Relaxed structures from a DFT study of an adlayer of C2H5 on Al/Ir-terminated IrAl(110)

They can include metastable forms and reference structures, such as a clean host or a free molecule. Learned potentials proposed many of the starting structures, and made any amorphous part.

A slab (Al32C12H30Ir32), relaxed in rev-vdW-DF2 with the first 32 atoms held:
106
Lattice="10.4141 0 0 -3.4714 9.8185 0 0 0 25" pbc="T T F"
Ir 0.868 1.227 6
Al 3.471 1.227 6
Ir 6.075 1.227 6
Al 8.678 1.227 6
Al 0 3.682 6
Ir 2.603 3.682 6
Al 5.207 3.682 6
Ir 7.81 3.682 6
Ir -0.868 6.136 6
Al 1.736 6.136 6
Ir 4.339 6.136 6
Al 6.943 6.136 6
Al -1.736 8.591 6
Ir 0.868 8.591 6
Al 3.471 8.591 6
Ir 6.075 8.591 6
Al 0 0 8.126
Ir 2.603 0 8.126
Al 5.207 0 8.126
Ir 7.81 0 8.126
Ir -0.868 2.455 8.126
Al 1.736 2.455 8.126
Ir 4.339 2.455 8.126
Al 6.943 2.455 8.126
Al -1.736 4.909 8.126
Ir 0.868 4.909 8.126
Al 3.471 4.909 8.126
Ir 6.075 4.909 8.126
Ir -2.603 7.364 8.126
Al 0 7.364 8.126
Ir 2.603 7.364 8.126
Al 5.207 7.364 8.126
Ir 0.836 1.247 10.2
Ir 6.073 1.232 10.213
Ir 2.637 3.657 10.193
Ir 7.8 3.691 10.22
Ir 4.338 6.141 10.213
Ir -0.899 6.156 10.2
Ir 0.901 8.567 10.193
Ir 6.064 8.6 10.22
Al 3.475 1.217 10.266
Al 8.671 1.234 10.341
Al -0.007 3.688 10.268
Al 5.218 3.683 10.334
Al 1.74 6.126 10.266
Al 6.935 6.144 10.341
Al -1.742 8.597 10.268
Al 3.482 8.592 10.334
Ir 0.883 4.901 12.238
Ir -0.853 9.81 12.238
Al 10.398 0.025 12.43
Al 1.755 2.445 12.41
Ir 4.323 2.37 12.424
Ir -0.812 2.528 12.442
Al 6.96 2.461 12.425
Al 3.488 4.856 12.392
Ir 6.09 4.895 12.45
Al 8.662 4.934 12.43
Ir 2.587 7.28 12.424
Ir -2.547 7.437 12.442
Al 0.019 7.355 12.41
Al 5.224 7.37 12.425
Al 1.753 9.765 12.392
Ir 4.354 9.804 12.45
C 7.278 0.309 14.539
C 5.543 5.218 14.539
C 4.229 2.131 14.589
C -0.719 2.765 14.606
C 2.495 7.04 14.589
C -2.454 7.674 14.606
H 4.571 4.747 14.747
H 2.834 9.656 14.746
H 4.336 1.063 14.835
H 7.119 1.379 14.763
H 0.704 4.431 14.773
H 2.603 5.972 14.835
H 5.384 6.288 14.763
H -1.033 9.341 14.774
H -0.041 1.978 14.97
H 2.084 2.111 15.033
H 8.706 2.516 15.011
H 5.124 2.625 14.984
H -0.986 4.903 15.013
H -1.776 6.888 14.97
H 0.35 7.018 15.035
H 6.97 7.425 15.011
H 3.39 7.535 14.983
H -2.723 9.813 15.012
H 2.82 3.72 15.169
C -0.26 4.095 15.198
H 1.085 8.627 15.171
C -1.998 9.005 15.198
C 3.001 2.646 15.334
C 1.267 7.554 15.335
H 6.769 3.608 15.391
H 5.034 8.518 15.391
H 9.242 0.304 15.49
C 6.555 4.676 15.544
H 7.508 5.212 15.488
C 4.818 9.585 15.544
H -0.135 4.022 16.296
H -1.873 8.932 16.296
H 3.111 2.498 16.426
H 1.379 7.405 16.427
H 6.172 4.791 16.576
H 4.433 9.699 16.576

A slab (Al32C12H30Ir32), relaxed in rev-vdW-DF2 with the first 32 atoms held:
106
Lattice="10.4141 0 0 -3.4714 9.8185 0 0 0 25" pbc="T T F"
Ir 0.868 1.227 6
Al 3.471 1.227 6
Ir 6.075 1.227 6
Al 8.678 1.227 6
Al 0 3.682 6
Ir 2.603 3.682 6
Al 5.207 3.682 6
Ir 7.81 3.682 6
Ir -0.868 6.136 6
Al 1.736 6.136 6
Ir 4.339 6.136 6
Al 6.943 6.136 6
Al -1.736 8.591 6
Ir 0.868 8.591 6
Al 3.471 8.591 6
Ir 6.075 8.591 6
Al 0 0 8.126
Ir 2.603 0 8.126
Al 5.207 0 8.126
Ir 7.81 0 8.126
Ir -0.868 2.455 8.126
Al 1.736 2.455 8.126
Ir 4.339 2.455 8.126
Al 6.943 2.455 8.126
Al -1.736 4.909 8.126
Ir 0.868 4.909 8.126
Al 3.471 4.909 8.126
Ir 6.075 4.909 8.126
Ir -2.603 7.364 8.126
Al 0 7.364 8.126
Ir 2.603 7.364 8.126
Al 5.207 7.364 8.126
Ir 0.863 1.232 10.217
Ir 6.117 1.203 10.198
Ir 2.576 3.697 10.197
Ir 7.813 3.685 10.224
Ir -0.877 6.14 10.225
Ir 4.352 6.123 10.187
Ir 0.838 8.609 10.199
Ir 6.083 8.591 10.206
Al 3.467 1.228 10.261
Al 8.693 1.228 10.338
Al -0.006 3.688 10.347
Al 5.221 3.676 10.263
Al 1.723 6.142 10.268
Al 6.947 6.12 10.334
Al -1.74 8.595 10.341
Al 3.474 8.586 10.265
Ir 4.351 2.436 12.226
Ir 2.629 7.349 12.239
Al 0.026 0.003 12.425
Ir 2.664 0.068 12.443
Al 6.966 2.406 12.431
Al 1.725 2.471 12.428
Ir 6.063 4.803 12.394
Al 3.497 4.889 12.386
Al 5.233 7.331 12.353
Al -0.015 7.381 12.426
Ir 4.324 9.738 12.425
Al 1.762 9.801 12.405
Ir -0.837 2.432 12.462
Al -1.728 4.903 12.452
Ir 0.932 4.986 12.451
Ir 7.814 7.349 12.454
C 5.116 5.036 14.386
H 4.072 4.643 14.479
C 2.87 0.227 14.607
C 9.127 2.687 14.58
C 1.192 5.121 14.613
C 7.439 7.581 14.584
C 4.351 9.408 14.582
H 4.301 1.885 14.741
H 4.997 6.098 14.661
H 8.155 2.223 14.801
H 8.994 3.754 14.825
H 2.681 6.732 14.776
H 6.475 7.125 14.839
H 4.487 8.337 14.805
H 7.329 8.646 14.844
H 1.859 4.302 14.922
H 0.081 9.246 14.931
H 8.721 0.09 14.959
H -1.578 9.793 15.039
H 2.629 2.353 15.085
H 0.212 4.888 15.052
H 1.023 7.253 15.104
H 2.225 9.337 15.096
H 6.409 1.137 15.235
C 3.361 1.54 15.21
C 1.723 6.413 15.228
H -0.045 1.046 15.35
H 5.939 3.248 15.333
H -1.777 5.898 15.304
C 6.611 0.065 15.378
H -0.936 7.454 15.358
C -0.248 2.111 15.535
H 0.707 2.642 15.461
C 5.903 4.335 15.493
H 6.937 4.697 15.538
C -1.912 6.974 15.491
H 3.55 1.437 16.297
H 1.894 6.295 16.316
H 5.436 4.515 16.479
H 3.292 9.721 16.462
H -0.594 2.202 16.583
H -2.195 7.093 16.555

A slab (Al32C12H30Ir32), relaxed in rev-vdW-DF2 with the first 32 atoms held:
106
Lattice="10.4141 0 0 -3.4714 9.8185 0 0 0 25" pbc="T T F"
Ir 0.868 1.227 6
Al 3.471 1.227 6
Ir 6.075 1.227 6
Al 8.678 1.227 6
Al 0 3.682 6
Ir 2.603 3.682 6
Al 5.207 3.682 6
Ir 7.81 3.682 6
Ir -0.868 6.136 6
Al 1.736 6.136 6
Ir 4.339 6.136 6
Al 6.943 6.136 6
Al -1.736 8.591 6
Ir 0.868 8.591 6
Al 3.471 8.591 6
Ir 6.075 8.591 6
Al 0 0 8.126
Ir 2.603 0 8.126
Al 5.207 0 8.126
Ir 7.81 0 8.126
Ir -0.868 2.455 8.126
Al 1.736 2.455 8.126
Ir 4.339 2.455 8.126
Al 6.943 2.455 8.126
Al -1.736 4.909 8.126
Ir 0.868 4.909 8.126
Al 3.471 4.909 8.126
Ir 6.075 4.909 8.126
Ir -2.603 7.364 8.126
Al 0 7.364 8.126
Ir 2.603 7.364 8.126
Al 5.207 7.364 8.126
Ir 0.838 1.246 10.2
Ir 6.077 1.229 10.212
Ir 2.639 3.655 10.194
Ir 7.801 3.689 10.219
Ir 4.341 6.138 10.212
Ir -0.898 6.155 10.2
Ir 0.903 8.565 10.194
Ir 6.066 8.598 10.219
Al 3.477 1.215 10.266
Al 8.672 1.234 10.34
Al -0.005 3.688 10.268
Al 5.219 3.68 10.333
Al 1.741 6.124 10.266
Al 6.937 6.143 10.34
Al -1.741 8.597 10.268
Al 3.483 8.589 10.333
Ir 0.88 4.902 12.239
Ir -0.856 9.812 12.239
Al 10.396 0.025 12.43
Al 1.753 2.446 12.41
Ir 4.32 2.371 12.423
Ir -0.815 2.529 12.442
Al 6.959 2.462 12.423
Al 3.486 4.856 12.392
Al 8.66 4.934 12.43
Ir 2.584 7.28 12.424
Ir -2.551 7.439 12.442
Al 0.018 7.355 12.41
Al 5.224 7.371 12.423
Al 1.751 9.765 12.392
Ir 6.086 4.897 12.451
Ir 4.35 9.806 12.451
C 7.328 0.27 14.556
C 4.28 2.091 14.585
C -0.664 2.724 14.606
C 5.592 5.179 14.557
C 2.544 7.001 14.585
C -2.4 7.633 14.607
H 4.396 1.022 14.82
H 7.174 1.336 14.795
H 0.767 4.382 14.776
H 4.625 4.703 14.772
H 2.661 5.932 14.821
H 5.437 6.246 14.795
H -0.968 9.29 14.778
H 2.89 9.611 14.773
H 0.016 1.93 14.95
H 8.766 2.472 15.021
H 5.178 2.585 14.972
H -0.916 4.856 15.045
H -1.721 6.84 14.951
H 7.029 7.381 15.022
H 3.443 7.495 14.972
H -2.651 9.766 15.043
H 2.143 2.058 15.057
H 0.408 6.966 15.06
H 2.876 3.668 15.203
C -0.192 4.043 15.209
H 1.14 8.577 15.204
C -1.928 8.953 15.209
C 3.061 2.593 15.354
H 6.834 3.558 15.364
C 1.326 7.502 15.355
H 5.099 8.467 15.363
H 9.313 0.251 15.465
C 6.623 4.624 15.533
H 7.576 5.16 15.466
C 4.888 9.533 15.533
H -0.049 3.954 16.304
H -1.788 8.865 16.305
H 3.188 2.433 16.442
H 1.455 7.343 16.443
H 6.261 4.727 16.575
H 4.527 9.636 16.574

A slab (Al32C14H35Ir32), relaxed in rev-vdW-DF2 with the first 32 atoms held:
113
Lattice="10.4141 0 0 -3.4714 9.8185 0 0 0 25" pbc="T T F"
Ir 0.868 1.227 6
Al 3.471 1.227 6
Ir 6.075 1.227 6
Al 8.678 1.227 6
Al 0 3.682 6
Ir 2.603 3.682 6
Al 5.207 3.682 6
Ir 7.81 3.682 6
Ir -0.868 6.136 6
Al 1.736 6.136 6
Ir 4.339 6.136 6
Al 6.943 6.136 6
Al -1.736 8.591 6
Ir 0.868 8.591 6
Al 3.471 8.591 6
Ir 6.075 8.591 6
Al 0 0 8.126
Ir 2.603 0 8.126
Al 5.207 0 8.126
Ir 7.81 0 8.126
Ir -0.868 2.455 8.126
Al 1.736 2.455 8.126
Ir 4.339 2.455 8.126
Al 6.943 2.455 8.126
Al -1.736 4.909 8.126
Ir 0.868 4.909 8.126
Al 3.471 4.909 8.126
Ir 6.075 4.909 8.126
Ir -2.603 7.364 8.126
Al 0 7.364 8.126
Ir 2.603 7.364 8.126
Al 5.207 7.364 8.126
Ir 0.866 1.224 10.212
Ir 6.076 1.226 10.216
Ir 2.635 3.661 10.189
Ir 7.815 3.679 10.203
Ir 4.354 6.127 10.204
Ir -0.888 6.153 10.206
Ir 0.861 8.595 10.206
Ir 6.059 8.605 10.217
Al 3.474 1.222 10.316
Al 8.675 1.234 10.337
Al 0 3.678 10.261
Al 5.215 3.679 10.305
Al 1.739 6.139 10.259
Al 6.946 6.159 10.312
Al -1.752 8.592 10.323
Al 3.456 8.582 10.328
Ir 0.835 4.926 12.231
Ir 2.6 0.003 12.428
Al 10.368 0.01 12.421
Ir -0.836 2.528 12.435
Al 1.746 2.472 12.374
Ir 4.317 2.493 12.419
Al 6.953 2.48 12.397
Al 3.454 4.91 12.399
Ir 6.075 4.926 12.393
Al 8.641 4.916 12.402
Ir 2.514 7.309 12.389
Al -0.033 7.396 12.423
Al 5.184 7.391 12.402
Ir 7.751 7.407 12.419
Al 1.7 9.793 12.41
Ir 4.292 9.817 12.461
C 3.055 6.546 14.38
C -1.886 6.805 14.389
C 4.655 2.227 14.546
H 3.25 5.449 14.451
H -1.9 5.702 14.463
H -0.799 7.016 14.471
C 7.472 0.076 14.612
C 2.271 0.234 14.57
C -0.45 2.474 14.58
C 5.976 4.963 14.559
H 4.653 1.148 14.683
H 4.966 4.612 14.739
H 4.019 6.98 14.681
H -2.232 9.723 14.743
H 2.266 1.308 14.764
H 0.245 1.655 14.804
H 5.677 2.527 14.778
H 0.953 4.15 14.789
H 5.964 6.022 14.822
H 3.062 9.372 14.845
H 7.315 1.122 14.916
H 9.01 2.168 15.027
H 7.468 3.386 15.043
H 2.734 3.131 15.225
H 9.532 0.008 15.347
C 0.067 3.72 15.292
H -0.682 4.519 15.334
H 1.076 6.358 15.297
H 5.292 8.243 15.253
C 6.917 4.212 15.514
C 2.052 6.821 15.497
C 5.105 9.302 15.478
C 3.725 2.85 15.606
H 1.896 7.896 15.636
H -0.278 8.314 15.568
C -0.33 9.399 15.643
C -2.504 7.297 15.706
H 0.707 9.755 15.652
H -2.603 8.381 15.766
H 6.916 6.883 15.891
H 7.669 4.864 15.974
H 4.15 3.756 16.061
H 0.358 3.484 16.334
H 3.563 2.142 16.438
H 6.346 3.783 16.357
H 2.429 6.412 16.454
H -1.864 6.983 16.551
H 4.838 9.369 16.551
H -0.749 9.63 16.64

A slab (Al32C14H35Ir32), relaxed in rev-vdW-DF2 with the first 32 atoms held:
113
Lattice="10.4141 0 0 -3.4714 9.8185 0 0 0 25" pbc="T T F"
Ir 0.868 1.227 6
Al 3.471 1.227 6
Ir 6.075 1.227 6
Al 8.678 1.227 6
Al 0 3.682 6
Ir 2.603 3.682 6
Al 5.207 3.682 6
Ir 7.81 3.682 6
Ir -0.868 6.136 6
Al 1.736 6.136 6
Ir 4.339 6.136 6
Al 6.943 6.136 6
Al -1.736 8.591 6
Ir 0.868 8.591 6
Al 3.471 8.591 6
Ir 6.075 8.591 6
Al 0 0 8.126
Ir 2.603 0 8.126
Al 5.207 0 8.126
Ir 7.81 0 8.126
Ir -0.868 2.455 8.126
Al 1.736 2.455 8.126
Ir 4.339 2.455 8.126
Al 6.943 2.455 8.126
Al -1.736 4.909 8.126
Ir 0.868 4.909 8.126
Al 3.471 4.909 8.126
Ir 6.075 4.909 8.126
Ir -2.603 7.364 8.126
Al 0 7.364 8.126
Ir 2.603 7.364 8.126
Al 5.207 7.364 8.126
Ir 0.869 1.221 10.207
Ir 6.074 1.23 10.21
Ir 2.62 3.672 10.203
Ir 7.802 3.681 10.188
Ir -0.877 6.144 10.2
Ir 4.336 6.138 10.217
Ir 0.869 8.594 10.194
Ir 6.068 8.595 10.236
Al 3.484 1.235 10.306
Al 8.686 1.22 10.329
Al 0.003 3.674 10.256
Al 5.202 3.672 10.308
Al 1.746 6.144 10.266
Al 6.937 6.159 10.31
Al -1.755 8.586 10.311
Al 3.479 8.586 10.351
Ir 0.9 4.897 12.24
Al 8.655 4.897 12.327
Al 1.76 2.417 12.386
Ir 4.393 2.422 12.405
Al 6.965 2.447 12.395
Ir -0.799 2.51 12.399
Al 3.501 4.91 12.417
Ir 6.082 4.901 12.388
Ir 2.57 7.308 12.446
Al 0.01 7.377 12.358
Ir 7.799 7.374 12.407
Ir -0.848 9.808 12.386
Al 1.761 9.813 12.389
Al 0.019 0.006 12.474
Ir 7.857 0.004 12.459
Al 5.211 7.365 12.466
H -1.575 5.559 14.314
C -1.654 6.668 14.276
H -0.571 6.921 14.33
C 3.592 2.961 14.406
C 7.328 0.504 14.525
H 2.552 2.6 14.478
C -0.997 2.94 14.529
H 3.452 4.056 14.497
H 0.408 4.635 14.487
C 6.175 4.803 14.538
C -0.66 9.721 14.532
C 2.314 7.574 14.612
H 6.298 0.192 14.746
H 7.314 1.597 14.684
H 3.674 0.516 14.795
H 8.418 3.341 14.761
H 5.926 3.777 14.812
H 7.214 4.94 14.845
H 1.722 8.483 14.798
H -0.389 8.703 14.832
H 3.341 7.831 14.869
H 9.446 1.955 15.002
H 5.514 6.813 15.058
H -2.745 9.539 15.109
H 1.311 1.379 15.151
C 0.052 3.835 15.175
H 4.237 5.607 15.177
C 1.601 0.339 15.345
C 5.31 5.767 15.334
H 2.237 5.525 15.437
H 9.28 0.234 15.492
H 0.953 3.28 15.473
H 5.179 1.893 15.558
H 0.731 6.425 15.614
C 1.823 6.529 15.603
H 7.24 7.604 15.597
H 4.781 8.627 15.575
C 4.768 9.725 15.597
C 4.283 2.509 15.72
C -2.225 7.065 15.658
H -0.333 4.339 16.081
H -1.518 7.703 16.203
H 3.59 1.923 16.342
H 4.583 3.376 16.326
H 8.02 6.174 16.28
H 1.783 0.242 16.434
H 5.503 5.68 16.422
H 7.897 0.209 16.605
H 2.118 6.841 16.622

A slab (Al32C14H35Ir32), relaxed in rev-vdW-DF2 with the first 32 atoms held:
113
Lattice="10.4141 0 0 -3.4714 9.8185 0 0 0 25" pbc="T T F"
Ir 0.868 1.227 6
Al 3.471 1.227 6
Ir 6.075 1.227 6
Al 8.678 1.227 6
Al 0 3.682 6
Ir 2.603 3.682 6
Al 5.207 3.682 6
Ir 7.81 3.682 6
Ir -0.868 6.136 6
Al 1.736 6.136 6
Ir 4.339 6.136 6
Al 6.943 6.136 6
Al -1.736 8.591 6
Ir 0.868 8.591 6
Al 3.471 8.591 6
Ir 6.075 8.591 6
Al 0 0 8.126
Ir 2.603 0 8.126
Al 5.207 0 8.126
Ir 7.81 0 8.126
Ir -0.868 2.455 8.126
Al 1.736 2.455 8.126
Ir 4.339 2.455 8.126
Al 6.943 2.455 8.126
Al -1.736 4.909 8.126
Ir 0.868 4.909 8.126
Al 3.471 4.909 8.126
Ir 6.075 4.909 8.126
Ir -2.603 7.364 8.126
Al 0 7.364 8.126
Ir 2.603 7.364 8.126
Al 5.207 7.364 8.126
Ir 0.883 1.217 10.217
Ir 6.081 1.222 10.204
Ir 2.585 3.694 10.21
Ir 7.83 3.666 10.204
Ir -0.873 6.139 10.205
Ir 4.307 6.157 10.187
Ir 0.862 8.596 10.218
Ir 6.085 8.589 10.211
Al 3.484 1.236 10.329
Al 8.694 1.224 10.317
Al -0.003 3.666 10.317
Al 5.202 3.68 10.257
Al 1.729 6.143 10.311
Al 6.941 6.138 10.26
Al -1.732 8.586 10.337
Al 3.472 8.597 10.308
Ir 6.106 4.89 12.228
Al 5.245 0.026 12.414
Ir -0.818 2.406 12.41
Al 1.753 2.431 12.403
Al 6.97 2.419 12.413
Ir 4.425 2.508 12.388
Al -1.702 4.902 12.401
Ir 0.862 4.906 12.413
Al 3.486 4.91 12.399
Al -0.013 7.342 12.392
Ir 2.649 7.341 12.408
Al 5.202 7.341 12.387
Ir 7.77 7.295 12.438
Al -3.424 9.808 12.415
Ir 4.343 9.814 12.414
Ir 2.651 0.001 12.467
H 7.681 2.626 14.434
C 8.738 2.961 14.359
C 3.922 3.221 14.401
H 8.611 4.058 14.428
H 3.699 4.309 14.489
C 2.159 7.652 14.493
C 4.81 9.503 14.525
C 0.96 4.834 14.591
H 1.141 7.279 14.605
C 7.513 7.318 14.597
C -0.569 9.793 14.625
H 9.299 0.073 14.673
H 2.979 2.752 14.711
H 4.897 8.422 14.7
H 2.06 8.725 14.689
H 3.848 0.489 14.847
H 1.018 3.766 14.811
H 1.95 5.225 14.81
H 7.041 8.267 14.87
H -0.43 8.75 14.945
H 5.701 6.145 14.999
H -1.88 7.373 14.992
H 7.188 5.215 15.144
H 1.589 1.633 15.22
H 5.906 3.481 15.282
H 3.527 6.11 15.325
C 6.754 6.209 15.316
H 0.864 0.042 15.414
C 1.811 0.591 15.489
C 4.966 2.948 15.481
H -1.042 5.136 15.521
H -0.05 6.576 15.515
C 7.42 0.267 15.648
H 7.279 1.344 15.574
H 5.193 1.878 15.56
C -0.007 5.481 15.584
C 3.001 7.029 15.619
C 9.383 2.54 15.685
H 2.95 9.648 15.715
H 9.553 1.466 15.758
H -0.073 3.025 15.866
H 3.765 7.708 16.007
H 6.754 6.387 16.41
H 8.718 2.825 16.522
H 4.592 3.284 16.467
H 2.353 6.773 16.476
H 7.912 0.078 16.622
H 2.108 0.583 16.556
H 0.333 5.254 16.613

A slab (Al32C14H35Ir32), relaxed in rev-vdW-DF2 with the first 32 atoms held:
113
Lattice="10.4141 0 0 -3.4714 9.8185 0 0 0 25" pbc="T T F"
Ir 0.868 1.227 6
Al 3.471 1.227 6
Ir 6.075 1.227 6
Al 8.678 1.227 6
Al 0 3.682 6
Ir 2.603 3.682 6
Al 5.207 3.682 6
Ir 7.81 3.682 6
Ir -0.868 6.136 6
Al 1.736 6.136 6
Ir 4.339 6.136 6
Al 6.943 6.136 6
Al -1.736 8.591 6
Ir 0.868 8.591 6
Al 3.471 8.591 6
Ir 6.075 8.591 6
Al 0 0 8.126
Ir 2.603 0 8.126
Al 5.207 0 8.126
Ir 7.81 0 8.126
Ir -0.868 2.455 8.126
Al 1.736 2.455 8.126
Ir 4.339 2.455 8.126
Al 6.943 2.455 8.126
Al -1.736 4.909 8.126
Ir 0.868 4.909 8.126
Al 3.471 4.909 8.126
Ir 6.075 4.909 8.126
Ir -2.603 7.364 8.126
Al 0 7.364 8.126
Ir 2.603 7.364 8.126
Al 5.207 7.364 8.126
Ir 0.863 1.233 10.217
Ir 6.068 1.229 10.212
Ir 2.626 3.663 10.205
Ir 7.804 3.681 10.192
Ir -0.875 6.141 10.201
Ir 4.343 6.137 10.206
Ir 0.863 8.604 10.188
Ir 6.068 8.597 10.234
Al 3.479 1.236 10.319
Al 8.683 1.224 10.348
Al -0.004 3.669 10.267
Al 5.203 3.667 10.313
Al 1.745 6.135 10.255
Al 6.942 6.16 10.305
Al -1.761 8.588 10.307
Al 3.478 8.587 10.327
Ir 0.895 4.878 12.241
Al 0.005 7.393 12.324
Al 1.741 2.426 12.421
Al 6.952 2.438 12.392
Ir -0.834 2.502 12.441
Al 3.516 4.894 12.39
Ir 6.097 4.915 12.378
Al 8.669 4.894 12.354
Ir 2.571 7.278 12.393
Ir 7.8 7.369 12.403
Ir -0.873 9.803 12.388
Al 1.74 9.799 12.403
Ir 4.389 2.419 12.45
Al 5.205 7.351 12.47
Ir 4.347 9.771 12.451
Al 6.934 9.812 12.464
H -1.47 5.584 14.317
C -1.604 6.69 14.27
H -0.534 6.995 14.297
C 7.13 0.287 14.501
C 6.236 4.836 14.516
H 0.951 5.412 14.478
C 2.082 7.297 14.519
C -0.882 9.754 14.534
C 9.196 2.675 14.599
C 3.827 2.819 14.567
H 2.626 9.738 14.635
H 7.047 1.361 14.718
H 2.768 2.543 14.69
H 3.833 3.908 14.715
H 3.45 0.526 14.826
H 8.146 2.957 14.777
H 5.923 3.828 14.768
H 7.283 4.902 14.824
H 1.327 8.065 14.761
H 9.264 1.618 14.853
H -0.665 8.735 14.856
H 2.999 7.636 15.006
H -3.015 9.713 14.999
H 1.173 1.502 15.089
H 4.349 5.79 15.077
C 1.648 5.976 15.139
H 5.745 6.868 15.103
C 1.371 0.441 15.284
H 2.492 5.297 15.323
C 5.42 5.84 15.312
H 0.701 3.392 15.431
H 4.577 8.381 15.501
H 8.991 0.04 15.646
C -0.382 3.462 15.6
H -0.631 4.53 15.627
H 7.505 7.86 15.637
C 4.495 9.468 15.609
H 4.776 1.149 15.711
C -2.146 7.078 15.668
C 4.571 2.224 15.78
H 5.538 2.704 15.982
H 1.124 6.118 16.104
H 7.83 6.21 16.176
H -1.329 7.44 16.312
H 1.491 0.322 16.379
H 5.527 5.68 16.404
H -0.582 3.07 16.616
H 4.036 9.67 16.596
H 3.952 2.374 16.684

A slab (Al32C16H40Ir32), relaxed in rev-vdW-DF2 with the first 32 atoms held:
120
Lattice="10.4141 0 0 -3.4714 9.8185 0 0 0 25" pbc="T T F"
Ir 0.868 1.227 6
Al 3.471 1.227 6
Ir 6.075 1.227 6
Al 8.678 1.227 6
Al 0 3.682 6
Ir 2.603 3.682 6
Al 5.207 3.682 6
Ir 7.81 3.682 6
Ir -0.868 6.136 6
Al 1.736 6.136 6
Ir 4.339 6.136 6
Al 6.943 6.136 6
Al -1.736 8.591 6
Ir 0.868 8.591 6
Al 3.471 8.591 6
Ir 6.075 8.591 6
Al 0 0 8.126
Ir 2.603 0 8.126
Al 5.207 0 8.126
Ir 7.81 0 8.126
Ir -0.868 2.455 8.126
Al 1.736 2.455 8.126
Ir 4.339 2.455 8.126
Al 6.943 2.455 8.126
Al -1.736 4.909 8.126
Ir 0.868 4.909 8.126
Al 3.471 4.909 8.126
Ir 6.075 4.909 8.126
Ir -2.603 7.364 8.126
Al 0 7.364 8.126
Ir 2.603 7.364 8.126
Al 5.207 7.364 8.126
Ir 0.859 1.233 10.206
Ir 6.085 1.22 10.206
Ir 2.613 3.675 10.206
Ir 7.802 3.688 10.206
Ir -0.858 6.13 10.206
Ir 4.331 6.143 10.206
Ir 0.859 8.597 10.206
Ir 6.085 8.584 10.206
Al 3.472 1.227 10.312
Al 8.679 1.227 10.312
Al 0.001 3.682 10.312
Al 5.208 3.681 10.312
Al 1.736 6.136 10.312
Al 6.944 6.136 10.312
Al -1.735 8.591 10.312
Al 3.472 8.591 10.312
Al 0.001 0 12.394
Al 5.208 -0.001 12.394
Ir 7.761 0.035 12.408
Ir -0.817 2.419 12.408
Al 1.736 2.454 12.394
Ir 4.29 2.49 12.408
Al 6.943 2.454 12.394
Al -1.735 4.909 12.394
Ir 0.818 4.944 12.408
Al 3.472 4.909 12.394
Ir 6.125 4.873 12.409
Ir 2.654 7.328 12.408
Al 0.001 7.364 12.394
Al 5.208 7.364 12.394
Ir 7.761 7.399 12.408
Ir -0.817 9.783 12.409
C 2.102 0.355 14.49
C 4.855 2.09 14.485
C 9.044 2.809 14.49
C 1.384 4.544 14.485
C 5.573 5.264 14.49
C -2.088 6.999 14.485
C 2.102 7.719 14.49
C 4.855 9.454 14.485
H 1.057 0.044 14.617
H 4.91 1 14.609
H 2.049 1.444 14.616
H 5.901 2.402 14.609
H 7.999 2.497 14.616
H 1.439 3.455 14.609
H 8.989 3.899 14.616
H 2.43 4.857 14.609
H 4.528 4.953 14.617
H -2.034 5.909 14.609
H 5.52 6.353 14.617
H -1.042 7.31 14.609
H 1.057 7.407 14.617
H 4.91 8.364 14.609
H 2.048 8.808 14.616
H 5.901 9.767 14.609
H 3.92 0.141 15.732
C 7.549 0.185 15.685
H 9.851 1.167 15.732
H 7.524 1.275 15.734
C -0.588 2.257 15.686
H 3.042 2.3 15.735
H 0.449 2.595 15.731
C 4.078 2.64 15.685
H 6.382 3.621 15.732
H 4.051 3.73 15.733
C 6.355 4.711 15.687
H -0.431 4.756 15.732
C 0.606 5.094 15.685
H 7.391 5.051 15.733
H 2.909 6.076 15.732
H 0.582 6.184 15.734
C 2.884 7.166 15.686
H 6.513 7.21 15.734
H 3.921 7.504 15.731
C 7.549 7.549 15.685
H -0.561 8.53 15.731
H -2.892 8.64 15.733
C -0.588 9.62 15.686
H 3.041 9.665 15.733
H 2.399 0.144 16.62
H 4.567 2.296 16.617
H 9.342 2.601 16.62
H 1.094 4.747 16.616
H 5.869 5.053 16.62
H -2.377 7.205 16.616
H 2.4 7.51 16.62
H 4.565 9.657 16.616
